Relaxed structures: Ge/AlAs0.5625P0.4375 on GaAs(110)

Each layer is strained to the substrate's lattice, and an alloy is one quasirandom cell.

A superlattice of the two layers (Al32As18Ge64P14), relaxed in r2SCAN:
128
Lattice="7.9917 0 0 0 11.302 0 0 0 31.6386" pbc="T T T"
Ge 1.988 4.269 0.936
Ge 6.004 4.271 0.924
Ge 1.993 9.893 0.929
Ge 5.999 9.896 0.935
Ge 7.989 0.03 0.998
Ge 3.996 5.689 0.983
Ge 7.991 5.707 1
Ge 3.998 11.3 1.05
Ge 0.001 1.518 2.956
Ge 3.995 1.515 2.976
Ge 1.998 2.94 2.988
Ge 5.993 2.937 2.975
Ge 0.001 7.167 2.972
Ge 3.994 7.164 2.955
Ge 1.995 8.583 2.987
Ge 5.997 8.579 2.989
Ge 0 0.095 4.958
Ge 3.996 0.098 4.975
Ge 1.999 4.328 4.994
Ge 5.993 4.327 4.984
Ge 0 5.74 4.966
Ge 3.996 5.743 4.959
Ge 1.999 9.984 4.987
Ge 5.993 9.983 4.989
Ge -0.001 1.504 6.964
Ge 3.996 1.505 6.975
Ge 1.998 2.917 6.99
Ge 5.994 2.918 6.984
Ge 0 7.156 6.966
Ge 3.996 7.157 6.963
Ge 1.998 8.571 6.984
Ge 5.994 8.572 6.989
Ge 0 0.094 8.967
Ge 3.996 0.093 8.972
Ge 1.998 4.333 8.986
Ge 5.994 4.333 8.982
Ge 0 5.747 8.967
Ge 3.996 5.747 8.965
Ge 1.998 9.982 8.985
Ge 5.994 9.98 8.995
Ge 0.001 1.509 10.963
Ge 3.995 1.509 10.964
Ge 1.998 2.925 10.988
Ge 5.994 2.922 10.985
Ge 0.001 7.155 10.967
Ge 3.995 7.155 10.966
Ge 1.998 8.57 10.987
Ge 5.994 8.567 11
Ge 0 0.107 12.962
Ge 3.996 0.108 12.959
Ge 1.998 4.343 12.991
Ge 5.994 4.347 12.982
Ge 3.999 5.763 12.973
Ge 7.989 5.762 12.972
Ge 1.998 9.995 12.982
Ge 5.994 9.996 12.999
Ge 1.999 2.837 14.928
Ge 5.993 2.853 14.925
Ge 1.998 8.506 14.931
Ge 4.005 1.432 15.004
Ge 7.983 1.433 15.01
Ge 4 7.104 15.017
Ge 7.988 7.104 15.014
Ge 5.994 8.532 14.976
As 1.999 4.183 16.988
As 5.993 4.186 17.003
Al 0 5.616 16.971
Al 3.996 5.62 16.978
P 5.993 9.834 16.983
As 1.998 9.85 16.997
Al 4.05 11.229 16.95
Al 7.938 11.229 16.962
Al 1.997 2.704 18.946
Al 5.997 8.459 18.945
As 4.013 1.304 18.976
As 7.975 1.304 18.994
Al 5.995 2.756 19.005
As 4.012 7.012 18.996
As 7.975 7.012 18.982
Al 1.995 8.41 18.994
As 1.991 4.178 20.905
P 6.002 4.177 20.92
P 1.989 9.8 20.921
P 6.002 9.801 20.917
Al 3.998 11.123 20.919
Al 4.044 5.562 20.97
Al 7.944 5.574 20.958
Al 7.988 11.159 20.967
As 4.009 1.321 22.842
P 7.976 1.314 22.85
Al 1.953 2.681 22.84
Al 6.036 2.724 22.804
P 7.978 7.015 22.849
Al 1.998 8.342 22.806
Al 5.994 8.384 22.843
P 4.01 7.014 22.852
As 1.991 4.177 24.775
As 6 4.177 24.78
Al 3.998 5.608 24.765
Al 7.99 5.618 24.77
As 1.991 9.808 24.777
P 6.002 9.805 24.767
Al 4.045 11.176 24.802
Al 7.943 11.21 24.767
Al 1.996 2.729 26.748
Al 6 8.466 26.738
As 4.011 1.315 26.786
As 7.977 1.314 26.783
Al 5.997 2.775 26.797
As 4.011 7.014 26.782
As 7.977 7.015 26.782
Al 1.992 8.421 26.796
As 1.992 4.175 28.709
P 6.001 4.172 28.713
P 1.99 9.799 28.718
P 6.002 9.798 28.699
Al 3.997 11.115 28.729
Al 4.042 5.549 28.762
Al 7.946 5.559 28.757
Al 7.99 11.152 28.763
As 4.002 1.346 30.641
P 7.983 1.328 30.638
Al 6.044 2.751 30.622
P 4.003 7.013 30.638
P 7.984 7.014 30.643
Al 1.998 8.363 30.621
Al 5.994 8.377 30.619
Al 1.946 2.713 30.665
